Relaxed surfaces of Ba4InO (Cmcm)

Miller indices refer to the conventional cell with roughly a = 5.6 Å, b = 21.1 Å, c = 7.9 Å. A slab's termination, or an adsorbate's site, needn't be the most stable one. Unless it was free, the lattice is the bulk crystal's, which may come from another functional.

A (041) slab (24 Ba, 6 In and 6 O atoms, net moment 2.3 μB), relaxed in r2SCAN+rVV10 with the first 14 atoms held:
36
Lattice="5.5814 0 0 -2.7907 18.521 0 0 0 28.3591" pbc="T T F"
Ba 2.791 10.007 11.988
Ba 0 5.281 12.135
O 0 2.66 12.585
Ba 2.791 2.547 12.76
Ba 0 0 13.115
Ba 0 15.974 13.47
O 2.791 15.861 13.645
Ba 2.791 13.24 14.095
Ba 0 8.514 14.242
In 2.791 6.036 14.511
Ba 0 3.251 15.233
In 2.791 0.466 15.954
Ba 2.791 16.508 16.224
Ba 0 11.782 16.371
Ba 2.791 16.941 7.646
Ba 2.791 11.987 8.493
O 2.791 14.635 8.516
Ba 0 14.505 8.69
Ba 2.791 6.903 9.314
Ba 0 9.608 9.366
O 2.791 9.415 9.474
Ba 0 2.022 9.935
In 0 17.934 10.313
Ba 2.791 15.201 11.048
In 0 12.444 11.666
Ba 2.791 9.19 16.943
O 0 9.209 17.019
Ba 0 6.542 17.264
Ba 2.791 3.904 17.739
O 0 3.764 18.07
In 2.791 12.836 18.07
Ba 0 1.221 18.539
Ba 0 14.854 18.986
In 2.791 6.977 19.61
Ba 0 9.646 19.643
Ba 0 4.818 20.542
